Relaxed structures from a DFT study of these cases:
- the reaction Hf(NMe2)4 → C8H23HfN4* + H* (by C-H scission; Hf(NMe2)4 = tetrakis(dimethylamido)hafnium) at a full inhibitor layer of chlorotrimethylsilane (bound by SiMe3Cl → SiC3H8Cl* + ½ H2; 1.9 per nm²) on bare Ru(0001)
- the reaction Hf(NMe2)4 → Hf(NMe2)3* + NMe2* (Hf(NMe2)4 = tetrakis(dimethylamido)hafnium) at a full inhibitor layer of chlorotrimethylsilane (bound by SiMe3Cl → SiC3H8Cl* + ½ H2; 1.9 per nm²) on bare Ru(0001)
- tetrakis(dimethylamido)hafnium adsorbed on a full inhibitor layer of chlorotrimethylsilane (bound by SiMe3Cl → SiC3H8Cl* + ½ H2; 1.9 per nm²), less one molecule per cell, on bare Ru(0001)
- the reaction Hf(NMe2)4 → C8H23HfN4* + H* (by C-H scission; Hf(NMe2)4 = tetrakis(dimethylamido)hafnium) at a full inhibitor layer of chlorotrimethylsilane (bound by SiMe3Cl → SiC3H8Cl* + ½ H2; 1.9 per nm²), less one molecule per cell, on bare Ru(0001)

They can include metastable forms and reference structures, such as a clean host or a free molecule. Learned potentials proposed many of the starting structures, and made any amorphous part.

A slab (C17Cl3H48HfN4Ru100Si3), relaxed in r2SCAN+rVV10 with the first 50 atoms held:
176
Lattice="13.485 0 0 -6.7425 11.6784 0 0 0 27.5" pbc="T T F"
Ru 0 1.557 6
Ru 2.697 1.557 6
Ru 5.394 1.557 6
Ru 8.091 1.557 6
Ru 10.788 1.557 6
Ru -1.349 3.893 6
Ru 1.348 3.893 6
Ru 4.045 3.893 6
Ru 6.742 3.893 6
Ru 9.439 3.893 6
Ru -2.697 6.229 6
Ru 0 6.229 6
Ru 2.697 6.229 6
Ru 5.394 6.229 6
Ru 8.091 6.229 6
Ru -4.046 8.564 6
Ru -1.349 8.564 6
Ru 1.348 8.564 6
Ru 4.045 8.564 6
Ru 6.742 8.564 6
Ru -5.394 10.9 6
Ru -2.697 10.9 6
Ru 0 10.9 6
Ru 2.697 10.9 6
Ru 5.394 10.9 6
Ru 1.348 0.779 8.126
Ru 4.045 0.779 8.126
Ru 6.742 0.779 8.126
Ru 9.439 0.779 8.126
Ru 12.136 0.779 8.126
Ru 0 3.114 8.126
Ru 2.697 3.114 8.126
Ru 5.394 3.114 8.126
Ru 8.091 3.114 8.126
Ru 10.788 3.114 8.126
Ru -1.349 5.45 8.126
Ru 1.348 5.45 8.126
Ru 4.045 5.45 8.126
Ru 6.742 5.45 8.126
Ru 9.439 5.45 8.126
Ru -2.697 7.786 8.126
Ru 0 7.786 8.126
Ru 2.697 7.786 8.126
Ru 5.394 7.786 8.126
Ru 8.091 7.786 8.126
Ru -4.046 10.121 8.126
Ru -1.349 10.121 8.126
Ru 1.348 10.121 8.126
Ru 4.045 10.121 8.126
Ru 6.742 10.121 8.126
Ru 5.398 1.546 10.229
Ru 0.014 1.559 10.197
Ru 2.682 1.573 10.233
Ru 8.078 1.561 10.249
Ru 10.801 1.578 10.242
Ru -2.685 6.226 10.244
Ru 5.411 6.223 10.205
Ru 8.078 6.221 10.227
Ru 0.003 10.914 10.192
Ru -1.328 3.887 10.28
Ru 1.34 3.873 10.251
Ru 4.044 3.896 10.254
Ru 6.748 3.893 10.253
Ru 9.426 3.885 10.26
Ru -0.009 6.222 10.263
Ru 2.699 6.24 10.267
Ru 4.054 8.547 10.273
Ru -4.028 8.571 10.255
Ru -1.36 8.561 10.261
Ru 1.345 8.57 10.26
Ru 6.717 8.56 10.255
Ru -5.405 10.9 10.265
Ru -2.702 10.897 10.253
Ru 2.7 10.89 10.273
Ru 5.396 10.891 10.263
Ru 1.41 0.742 12.344
Ru 3.996 0.814 12.282
Ru 6.724 0.814 12.338
Ru 9.466 0.807 12.266
Ru 12.17 0.783 12.29
Ru 2.732 3.122 12.286
Ru 5.402 3.057 12.28
Ru 10.792 3.135 12.277
Ru 4.028 5.426 12.319
Ru 6.749 5.413 12.348
Ru 1.371 5.469 12.294
Ru 9.401 5.456 12.268
Ru 0.038 7.759 12.294
Ru 2.638 7.785 12.305
Ru 8.083 7.806 12.278
Ru 1.338 10.12 12.32
Ru 6.743 10.092 12.287
Ru -4.071 10.159 12.332
Ru 8.089 3.085 12.442
Ru -1.322 5.462 12.351
Ru -2.741 7.788 12.446
Ru 4.044 10.134 12.353
Ru -1.353 10.158 12.391
Ru 5.38 7.784 12.51
Ru 0.027 3.127 12.559
C 0.133 1.428 13.761
C 5.483 6.12 13.781
C -0.058 11.019 13.756
H 10.067 1.348 14.028
H 12.552 0.987 14.064
H 4.445 5.596 14.082
H 0.87 10.318 14.073
Cl 9.265 6.962 14.251
Si -2.215 9.281 14.329
H 10.411 3.699 14.548
H 8.486 0.587 14.617
H 4.181 0.998 14.648
N 8.527 2.713 14.637
H -4.602 10.271 14.55
H 0.618 1.289 14.735
C 9.176 1.417 14.748
H 4.369 2.748 14.719
Si 4.861 8.464 14.683
Si 0.012 3.908 14.763
H 5.952 6.064 14.775
H -0.32 11.367 14.766
H 1.904 5.51 14.916
Cl -1.29 5.677 14.859
Cl 4.044 10.516 14.863
H 9.072 4.696 15.108
H 2.487 7.855 15.117
C 9.483 3.692 15.152
C -3.744 10.006 15.196
C 4.221 1.861 15.353
C 1.554 4.668 15.521
H -0.187 8.335 15.481
H 2.367 3.939 15.552
H 6.825 9.648 15.579
H 9.702 1.292 15.703
C 3.432 7.706 15.652
H 7.056 7.917 15.732
H -3.467 10.926 15.715
H 3.221 1.94 15.808
H 3.545 6.637 15.823
C 6.322 8.716 15.843
C -1.14 8.769 15.79
H 11.917 2.286 15.928
H -4.122 9.286 15.928
Hf 7.016 2.757 16.229
C -0.741 2.938 16.21
H 9.797 3.448 16.182
N 5.252 1.742 16.345
H -1.66 8.047 16.425
H -0.937 9.657 16.398
H 1.353 5.03 16.536
H 3.348 8.207 16.622
H 0.032 2.314 16.668
H 0.85 11.621 16.765
H 4.591 4.473 16.936
H 6.005 8.78 16.889
H -1.091 3.64 16.972
N 6.699 4.587 17.022
H 5.243 6.112 17.104
H 7.617 6.49 17.107
H -1.937 11.491 17.132
H 8.727 5.131 17.295
C 4.872 0.864 17.44
C 5.378 5.066 17.405
H 9.19 0.012 17.516
C 7.722 5.484 17.53
C 8.15 0.35 17.615
N 8.052 1.801 17.67
H 3.887 1.149 17.836
H 5.594 0.931 18.253
H 5.237 5.02 18.495
H 0.993 11.571 18.525
H 7.648 5.582 18.623
H 9.846 2.096 18.747
C 8.772 2.328 18.809
H 8.661 3.41 18.873
H 8.4 1.896 19.749

A slab (C17Cl3H48HfN4Ru100Si3), relaxed in r2SCAN+rVV10 with the first 50 atoms held:
176
Lattice="13.485 0 0 -6.7425 11.6784 0 0 0 27.5" pbc="T T F"
Ru 0 1.557 6
Ru 2.697 1.557 6
Ru 5.394 1.557 6
Ru 8.091 1.557 6
Ru 10.788 1.557 6
Ru -1.349 3.893 6
Ru 1.348 3.893 6
Ru 4.045 3.893 6
Ru 6.742 3.893 6
Ru 9.439 3.893 6
Ru -2.697 6.229 6
Ru 0 6.229 6
Ru 2.697 6.229 6
Ru 5.394 6.229 6
Ru 8.091 6.229 6
Ru -4.046 8.564 6
Ru -1.349 8.564 6
Ru 1.348 8.564 6
Ru 4.045 8.564 6
Ru 6.742 8.564 6
Ru -5.394 10.9 6
Ru -2.697 10.9 6
Ru 0 10.9 6
Ru 2.697 10.9 6
Ru 5.394 10.9 6
Ru 1.348 0.779 8.126
Ru 4.045 0.779 8.126
Ru 6.742 0.779 8.126
Ru 9.439 0.779 8.126
Ru 12.136 0.779 8.126
Ru 0 3.114 8.126
Ru 2.697 3.114 8.126
Ru 5.394 3.114 8.126
Ru 8.091 3.114 8.126
Ru 10.788 3.114 8.126
Ru -1.349 5.45 8.126
Ru 1.348 5.45 8.126
Ru 4.045 5.45 8.126
Ru 6.742 5.45 8.126
Ru 9.439 5.45 8.126
Ru -2.697 7.786 8.126
Ru 0 7.786 8.126
Ru 2.697 7.786 8.126
Ru 5.394 7.786 8.126
Ru 8.091 7.786 8.126
Ru -4.046 10.121 8.126
Ru -1.349 10.121 8.126
Ru 1.348 10.121 8.126
Ru 4.045 10.121 8.126
Ru 6.742 10.121 8.126
Ru 5.393 1.543 10.239
Ru 0.002 1.566 10.248
Ru 2.691 1.572 10.228
Ru 10.792 1.569 10.24
Ru 6.747 3.896 10.234
Ru 9.442 3.883 10.245
Ru -2.681 6.226 10.24
Ru 5.41 6.22 10.195
Ru 8.088 6.224 10.222
Ru -5.391 10.912 10.235
Ru -0.003 10.907 10.204
Ru 8.077 1.553 10.251
Ru -1.344 3.898 10.272
Ru 1.351 3.898 10.25
Ru 4.039 3.89 10.257
Ru -0.012 6.225 10.263
Ru 2.695 6.232 10.269
Ru -4.025 8.575 10.254
Ru -1.357 8.567 10.276
Ru 1.351 8.57 10.285
Ru 4.049 8.565 10.273
Ru 6.728 8.57 10.265
Ru -2.69 10.89 10.261
Ru 2.701 10.891 10.26
Ru 5.394 10.887 10.258
Ru 1.364 0.756 12.302
Ru 4.038 0.821 12.278
Ru 9.459 0.815 12.29
Ru 12.112 0.793 12.273
Ru 0.027 3.115 12.347
Ru 2.72 3.109 12.283
Ru 5.404 3.057 12.287
Ru 8.068 3.114 12.281
Ru 10.767 3.146 12.305
Ru -1.315 5.437 12.302
Ru 1.342 5.444 12.289
Ru 4.038 5.414 12.318
Ru 6.744 5.405 12.334
Ru 9.415 5.434 12.287
Ru 0.006 7.729 12.334
Ru 8.098 7.776 12.277
Ru 1.344 10.134 12.324
Ru 6.786 10.133 12.314
Ru -4.069 10.159 12.32
Ru 6.744 0.835 12.37
Ru 5.424 7.734 12.389
Ru 2.656 7.779 12.35
Ru -1.343 10.164 12.441
Ru -2.743 7.755 12.459
Ru 4.06 10.147 12.465
C 5.491 6.166 13.772
C -0.007 11.025 13.777
H 4.477 5.613 14.088
H 0.973 10.371 14.072
C -5.433 11.219 14.068
Cl 10.767 0.159 14.271
Cl 9.308 6.878 14.262
Si 4.474 8.602 14.299
Si -1.755 8.912 14.344
H 2.205 7.303 14.413
H -4.556 10.582 14.362
H 7.129 10.652 14.354
H 0.266 7.328 14.608
H 10.659 3.011 14.684
H 5.943 6.211 14.771
H -0.212 11.392 14.792
H 3.943 0.993 14.925
Cl 0.267 2.695 14.887
H 7.037 4.152 15.035
C 2.958 7.773 15.075
C -0.455 7.871 15.235
Si 1.472 0.942 15.3
H 7.427 2.453 15.299
H 3.319 2.6 15.271
H 5.744 2.962 15.274
H 9.438 4.158 15.27
C 3.222 1.546 15.542
C 6.748 3.264 15.62
C 10.326 3.606 15.579
H 3.305 6.956 15.717
H 2.42 8.506 15.68
H 6.491 9.27 15.67
H -2.349 4.328 15.766
H -1.006 7.098 15.784
H -3.824 9.191 15.755
C -2.785 9.522 15.822
C 5.442 9.046 15.859
H -2.778 10.612 15.881
H 0.107 8.478 15.953
H 1.665 10.502 16.236
H 4.982 9.898 16.368
H 5.398 8.193 16.544
H 3.513 1.429 16.592
H 11.666 1.427 16.558
N 10.049 2.782 16.715
H -2.37 9.13 16.754
C 0.785 0.405 16.949
H -0.675 11.068 16.862
H 6.528 11.66 16.862
N 6.817 3.48 17.05
H 6.119 5.474 17.053
H 2.987 11.326 17.062
C 1.964 10.963 17.193
C 11.22 2.132 17.268
H 4.866 4.245 17.288
H -5.298 11.306 17.349
H -1.486 2.857 17.548
C 5.913 4.497 17.519
N 7.816 0.359 17.565
H 0.754 1.23 17.663
Hf 8.333 2.333 17.725
C -0.278 11.564 17.762
H 1.981 10.162 17.95
H 5.793 0.716 18
H 10.959 1.571 18.177
H 6.004 4.613 18.6
H -0.342 10.83 18.581
H 9.888 4.365 19.263
N 8.614 2.749 19.695
C 9.478 3.83 20.125
H 7.445 1.19 20.474
H 10.325 3.46 20.723
H 8.937 4.56 20.745
C 8.082 2.008 20.818
H 8.884 1.57 21.432
H 7.482 2.65 21.48

A slab (C17Cl3H48HfN4Ru100Si3), relaxed in r2SCAN+rVV10 with the first 50 atoms held:
176
Lattice="13.485 0 0 -6.7425 11.6784 0 0 0 27.5" pbc="T T F"
Ru 0 1.557 6
Ru 2.697 1.557 6
Ru 5.394 1.557 6
Ru 8.091 1.557 6
Ru 10.788 1.557 6
Ru -1.349 3.893 6
Ru 1.348 3.893 6
Ru 4.045 3.893 6
Ru 6.742 3.893 6
Ru 9.439 3.893 6
Ru -2.697 6.229 6
Ru 0 6.229 6
Ru 2.697 6.229 6
Ru 5.394 6.229 6
Ru 8.091 6.229 6
Ru -4.046 8.564 6
Ru -1.349 8.564 6
Ru 1.348 8.564 6
Ru 4.045 8.564 6
Ru 6.742 8.564 6
Ru -5.394 10.9 6
Ru -2.697 10.9 6
Ru 0 10.9 6
Ru 2.697 10.9 6
Ru 5.394 10.9 6
Ru 1.348 0.779 8.126
Ru 4.045 0.779 8.126
Ru 6.742 0.779 8.126
Ru 9.439 0.779 8.126
Ru 12.136 0.779 8.126
Ru 0 3.114 8.126
Ru 2.697 3.114 8.126
Ru 5.394 3.114 8.126
Ru 8.091 3.114 8.126
Ru 10.788 3.114 8.126
Ru -1.349 5.45 8.126
Ru 1.348 5.45 8.126
Ru 4.045 5.45 8.126
Ru 6.742 5.45 8.126
Ru 9.439 5.45 8.126
Ru -2.697 7.786 8.126
Ru 0 7.786 8.126
Ru 2.697 7.786 8.126
Ru 5.394 7.786 8.126
Ru 8.091 7.786 8.126
Ru -4.046 10.121 8.126
Ru -1.349 10.121 8.126
Ru 1.348 10.121 8.126
Ru 4.045 10.121 8.126
Ru 6.742 10.121 8.126
Ru 5.391 1.543 10.242
Ru 0.005 1.567 10.246
Ru 2.697 1.566 10.223
Ru 10.79 1.562 10.247
Ru 1.355 3.887 10.248
Ru 6.746 3.894 10.232
Ru 9.442 3.882 10.247
Ru -2.679 6.225 10.242
Ru 5.408 6.224 10.203
Ru 8.086 6.227 10.228
Ru -4.037 8.578 10.248
Ru -0.005 10.905 10.203
Ru 8.088 1.546 10.253
Ru -1.351 3.895 10.272
Ru 4.04 3.893 10.263
Ru -0.016 6.224 10.262
Ru 2.698 6.238 10.252
Ru -1.356 8.57 10.276
Ru 1.346 8.564 10.265
Ru 4.059 8.553 10.27
Ru 6.718 8.553 10.292
Ru -5.387 10.904 10.268
Ru -2.698 10.892 10.253
Ru 2.705 10.897 10.271
Ru 5.396 10.891 10.253
Ru 1.335 0.749 12.331
Ru 4.001 0.798 12.287
Ru 9.45 0.806 12.28
Ru 12.16 0.785 12.28
Ru 5.402 3.05 12.296
Ru 2.722 3.102 12.289
Ru 8.065 3.111 12.285
Ru 10.754 3.121 12.315
Ru 0.022 3.156 12.34
Ru -1.325 5.438 12.3
Ru 4.023 5.425 12.327
Ru 6.754 5.396 12.325
Ru 9.42 5.428 12.291
Ru 1.369 5.461 12.276
Ru 2.671 7.778 12.295
Ru 8.102 7.793 12.293
Ru -4.021 10.14 12.307
Ru 1.363 10.133 12.306
Ru 6.781 10.132 12.308
Ru 6.755 0.842 12.371
Ru 0.033 7.732 12.357
Ru 4.031 10.13 12.351
Ru -1.346 10.18 12.432
Ru -2.752 7.744 12.457
Ru 5.371 7.778 12.528
C 5.502 6.1 13.772
C 0.006 11.02 13.777
C 0.135 0.232 14.046
H 4.473 5.571 14.089
H 0.968 10.385 14.084
H 12.533 0.575 14.188
Cl 9.311 6.864 14.271
Si -1.594 8.803 14.278
H 0.628 7.404 14.418
H 6.858 10.857 14.415
H 10.27 3.138 14.514
H 6.005 6.011 14.744
Si 4.922 8.362 14.746
H -0.229 11.42 14.773
H 3.239 1.805 14.944
Cl 0.307 3.256 14.893
Cl 3.966 10.392 14.86
H 5.714 2.749 14.969
C -0.14 7.872 15.072
H 9.626 1.612 15.16
H 2.675 7.342 15.239
H 7.038 3.872 15.294
Si 0.866 1.259 15.421
H 11.339 2.026 15.398
C 10.32 2.431 15.394
H 7.218 9.111 15.508
H -3.588 9.68 15.5
C 2.688 1.278 15.728
H -0.554 7.049 15.664
H 0.413 8.552 15.729
H 3.076 0.256 15.772
C 6.216 3.332 15.77
C 3.606 7.498 15.789
C -2.598 9.322 15.789
C 6.363 8.594 15.946
H 5.477 4.064 16.138
H -2.638 4.936 16.073
H 3.955 6.518 16.127
H 6.72 7.609 16.262
H -2.07 10.128 16.31
H -2.718 8.489 16.488
N 9.962 3.101 16.611
H 2.881 1.763 16.688
H 3.387 8.104 16.672
H 1.807 10.102 16.734
N 6.708 2.496 16.828
H 6.031 9.131 16.839
H 12.393 0.921 16.921
H 5.15 1.057 16.92
C 10.83 4.22 16.909
C -0.008 0.928 17.034
H -1.617 3.901 17.08
H 0.343 11.022 17.116
H -6.448 11.623 17.407
C 5.66 1.801 17.547
C 1.312 10.704 17.511
Hf 8.504 2.169 17.702
H 3.978 10.847 17.707
H 0.261 1.671 17.79
H 10.481 4.741 17.803
N 8.856 0.169 17.881
H 4.896 2.496 17.929
H 6.07 1.264 18.416
H 1.124 10.041 18.37
C 3.398 11.452 18.421
H 10.748 0.653 18.668
H 7.541 4.728 18.722
H 3.288 10.863 19.345
N 8.504 3.043 19.537
C 7.9 4.353 19.687
H 8.618 5.088 20.081
H 7.041 4.333 20.374
H 9.406 1.525 20.669
C 8.968 2.518 20.801
H 9.732 3.167 21.254
H 8.149 2.425 21.529

A slab (C9Cl3H24Ru100Si3), relaxed in r2SCAN+rVV10 with the first 50 atoms held:
139
Lattice="13.485 0 0 -6.7425 11.6784 0 0 0 25" pbc="T T F"
Ru 0 1.557 6
Ru 2.697 1.557 6
Ru 5.394 1.557 6
Ru 8.091 1.557 6
Ru 10.788 1.557 6
Ru -1.349 3.893 6
Ru 1.348 3.893 6
Ru 4.045 3.893 6
Ru 6.742 3.893 6
Ru 9.439 3.893 6
Ru -2.697 6.229 6
Ru 0 6.229 6
Ru 2.697 6.229 6
Ru 5.394 6.229 6
Ru 8.091 6.229 6
Ru -4.046 8.564 6
Ru -1.349 8.564 6
Ru 1.348 8.564 6
Ru 4.045 8.564 6
Ru 6.742 8.564 6
Ru -5.394 10.9 6
Ru -2.697 10.9 6
Ru 0 10.9 6
Ru 2.697 10.9 6
Ru 5.394 10.9 6
Ru 1.348 0.779 8.126
Ru 4.045 0.779 8.126
Ru 6.742 0.779 8.126
Ru 9.439 0.779 8.126
Ru 12.136 0.779 8.126
Ru 0 3.114 8.126
Ru 2.697 3.114 8.126
Ru 5.394 3.114 8.126
Ru 8.091 3.114 8.126
Ru 10.788 3.114 8.126
Ru -1.349 5.45 8.126
Ru 1.348 5.45 8.126
Ru 4.045 5.45 8.126
Ru 6.742 5.45 8.126
Ru 9.439 5.45 8.126
Ru -2.697 7.786 8.126
Ru 0 7.786 8.126
Ru 2.697 7.786 8.126
Ru 5.394 7.786 8.126
Ru 8.091 7.786 8.126
Ru -4.046 10.121 8.126
Ru -1.349 10.121 8.126
Ru 1.348 10.121 8.126
Ru 4.045 10.121 8.126
Ru 6.742 10.121 8.126
Ru 5.392 1.541 10.245
Ru 2.692 1.565 10.237
Ru 10.792 1.565 10.239
Ru 6.744 3.898 10.239
Ru 9.441 3.881 10.24
Ru -2.683 6.225 10.241
Ru 5.411 6.217 10.196
Ru 8.087 6.222 10.224
Ru -0.002 10.907 10.201
Ru 0.012 1.563 10.262
Ru 8.076 1.551 10.253
Ru -1.347 3.9 10.255
Ru 1.353 3.895 10.252
Ru 4.042 3.895 10.264
Ru -0.009 6.228 10.258
Ru 2.696 6.233 10.264
Ru -4.029 8.577 10.255
Ru -1.355 8.569 10.27
Ru 1.355 8.572 10.272
Ru 4.055 8.567 10.27
Ru 6.73 8.568 10.268
Ru -5.391 10.916 10.271
Ru -2.695 10.894 10.25
Ru 2.701 10.894 10.254
Ru 5.401 10.887 10.256
Ru 1.361 0.76 12.34
Ru 4.034 0.802 12.283
Ru 9.465 0.816 12.291
Ru 12.123 0.788 12.273
Ru -0.002 3.138 12.331
Ru 2.723 3.104 12.299
Ru 5.412 3.053 12.289
Ru 8.07 3.112 12.291
Ru 10.756 3.148 12.275
Ru -1.324 5.446 12.294
Ru 4.028 5.423 12.325
Ru 6.75 5.39 12.349
Ru 9.425 5.421 12.293
Ru 1.357 5.47 12.286
Ru 0.03 7.732 12.329
Ru 2.656 7.79 12.319
Ru 8.106 7.794 12.289
Ru -4.048 10.132 12.301
Ru 1.352 10.121 12.322
Ru 6.785 10.089 12.303
Ru 6.745 0.84 12.378
Ru 5.417 7.732 12.401
Ru -1.34 10.167 12.428
Ru -2.736 7.752 12.457
Ru 4.074 10.137 12.471
C 5.486 6.154 13.775
C -0.002 11.013 13.771
H 4.451 5.662 14.104
H 0.98 10.367 14.069
Cl 10.743 0.167 14.276
Cl 9.327 6.867 14.259
Si -1.735 8.904 14.333
C 1.224 0.368 14.438
Si 4.662 8.691 14.358
H 2.992 3.399 14.654
H 0.405 7.527 14.668
H -6.435 11.487 14.671
Cl -0.271 3.204 14.835
H 5.974 6.146 14.759
H 2.493 7.433 14.793
H -4.67 11.429 14.766
H -0.223 11.374 14.784
C -0.392 7.974 15.279
H 6.852 9.521 15.301
C 3.227 8.004 15.376
H -3.886 9.633 15.4
Si 1.236 1.84 15.533
C 2.812 2.825 15.576
H 3.675 2.167 15.712
C 5.885 9.211 15.698
C -2.846 9.543 15.72
H -0.87 7.148 15.817
H 2.693 8.825 15.863
H 0.088 8.635 16.009
H -2.5 10.535 16.03
H 3.613 7.334 16.153
H 6.056 8.341 16.341
H 5.483 10.012 16.325
H 2.788 3.549 16.395
H -2.813 8.882 16.59
H -0.319 0.968 17.243
C 0.656 1.458 17.263
H 1.364 0.779 17.747
H 0.577 2.359 17.876

A slab (C17Cl3H48HfN4Ru100Si3), relaxed in r2SCAN+rVV10 with the first 50 atoms held:
176
Lattice="13.485 0 0 -6.7425 11.6784 0 0 0 27.5" pbc="T T F"
Ru 0 1.557 6
Ru 2.697 1.557 6
Ru 5.394 1.557 6
Ru 8.091 1.557 6
Ru 10.788 1.557 6
Ru -1.349 3.893 6
Ru 1.348 3.893 6
Ru 4.045 3.893 6
Ru 6.742 3.893 6
Ru 9.439 3.893 6
Ru -2.697 6.229 6
Ru 0 6.229 6
Ru 2.697 6.229 6
Ru 5.394 6.229 6
Ru 8.091 6.229 6
Ru -4.046 8.564 6
Ru -1.349 8.564 6
Ru 1.348 8.564 6
Ru 4.045 8.564 6
Ru 6.742 8.564 6
Ru -5.394 10.9 6
Ru -2.697 10.9 6
Ru 0 10.9 6
Ru 2.697 10.9 6
Ru 5.394 10.9 6
Ru 1.348 0.779 8.126
Ru 4.045 0.779 8.126
Ru 6.742 0.779 8.126
Ru 9.439 0.779 8.126
Ru 12.136 0.779 8.126
Ru 0 3.114 8.126
Ru 2.697 3.114 8.126
Ru 5.394 3.114 8.126
Ru 8.091 3.114 8.126
Ru 10.788 3.114 8.126
Ru -1.349 5.45 8.126
Ru 1.348 5.45 8.126
Ru 4.045 5.45 8.126
Ru 6.742 5.45 8.126
Ru 9.439 5.45 8.126
Ru -2.697 7.786 8.126
Ru 0 7.786 8.126
Ru 2.697 7.786 8.126
Ru 5.394 7.786 8.126
Ru 8.091 7.786 8.126
Ru -4.046 10.121 8.126
Ru -1.349 10.121 8.126
Ru 1.348 10.121 8.126
Ru 4.045 10.121 8.126
Ru 6.742 10.121 8.126
Ru 5.39 1.541 10.242
Ru 1.351 3.89 10.246
Ru 6.745 3.891 10.242
Ru 2.697 6.228 10.243
Ru 5.41 6.215 10.19
Ru 8.081 6.22 10.221
Ru 6.728 8.573 10.249
Ru -0.005 10.908 10.196
Ru 2.701 10.896 10.246
Ru 0.006 1.545 10.251
Ru 2.69 1.563 10.26
Ru 8.08 1.557 10.251
Ru 10.786 1.574 10.254
Ru -1.354 3.906 10.26
Ru 4.047 3.889 10.261
Ru 9.45 3.879 10.254
Ru -2.683 6.226 10.253
Ru -0.006 6.233 10.251
Ru -4.028 8.577 10.251
Ru -1.362 8.569 10.277
Ru 1.357 8.573 10.253
Ru 4.053 8.563 10.252
Ru -5.395 10.913 10.271
Ru -2.694 10.896 10.254
Ru 5.398 10.882 10.253
Ru 4.056 0.793 12.287
Ru 9.451 0.796 12.287
Ru 12.128 0.755 12.271
Ru 0.019 3.095 12.268
Ru 2.716 3.126 12.338
Ru 5.435 3.057 12.278
Ru 8.069 3.107 12.292
Ru 4.031 5.449 12.294
Ru 6.737 5.403 12.334
Ru 9.379 5.445 12.276
Ru 1.39 5.462 12.292
Ru 0.034 7.768 12.33
Ru 2.658 7.792 12.293
Ru 8.1 7.801 12.264
Ru -4.053 10.129 12.297
Ru 1.348 10.106 12.302
Ru 6.77 10.091 12.297
Ru 1.388 0.759 12.356
Ru 6.754 0.828 12.366
Ru 10.829 3.119 12.397
Ru -1.371 5.408 12.424
Ru 5.413 7.74 12.375
Ru -2.735 7.772 12.46
Ru 4.065 10.11 12.464
Ru -1.34 10.166 12.455
H 0.028 6.158 13.314
C 5.481 6.18 13.769
C 0.027 11.019 13.777
H 4.447 5.707 14.092
H 0.998 10.36 14.056
Cl 10.61 0.043 14.276
H -0.025 2.996 14.264
Cl 9.14 6.954 14.262
Si 4.768 8.718 14.355
Si -1.66 8.862 14.358
C 1.541 0.411 14.488
N 11.358 3.407 14.537
C -1.809 4.837 14.458
H -4.763 11.091 14.655
H -2.666 5.436 14.772
H 5.959 6.2 14.757
H 0.709 7.983 14.811
H -0.168 11.375 14.797
H 4.552 0.212 14.939
H 0.511 0.343 14.855
H 12.467 1.64 14.904
C -0.904 2.718 14.911
Cl 2.562 3.506 14.896
H 6.83 4.053 14.92
H 2.731 7.385 15.034
H -0.939 5.081 15.078
H 6.895 9.891 15.058
H 7.751 2.58 15.157
H 4.985 1.86 15.374
C -0.206 8.183 15.372
C 3.45 8.047 15.526
C 6.116 9.3 15.543
H -3.824 9.577 15.502
C 4.348 1.019 15.648
Si 2.546 1.481 15.593
C 7.323 3.443 15.691
C -2.821 9.273 15.801
H -0.546 3.056 15.901
H -0.508 7.251 15.855
H 6.602 8.401 15.942
H 2.89 8.874 15.974
H 0.038 8.908 16.158
H 3.929 7.484 16.335
H 6.549 3.059 16.374
Hf 10.164 3.357 16.392
N 8.338 4.183 16.41
H 7.368 6.055 16.393
H -2.914 8.393 16.443
H 5.717 9.867 16.388
H -2.372 10.067 16.404
H 4.627 0.678 16.65
H 2.03 11.481 16.64
H -2.6 6.178 16.842
H 4.448 11.448 16.939
H 7.872 1.271 17.062
N 9.967 1.479 17.105
C 7.797 5.331 17.099
C 8.765 0.69 17.291
H 12.064 1.263 17.287
C 1.868 1.639 17.328
H 0.86 2.056 17.345
C 11.138 0.716 17.492
C -2.114 5.775 17.735
H 8.573 5.842 17.671
H -1.058 6.081 17.704
H 1.827 0.646 17.788
N -2.249 4.332 17.803
H 6.999 5.034 17.795
H 2.507 2.273 17.948
H 8.683 0.338 18.329
H 11.125 0.476 18.565
H -2.572 6.261 18.609
C -1.604 3.813 18.992
H -0.523 4.019 18.982
H 11.739 2.736 19.077
H -2.014 4.276 19.9
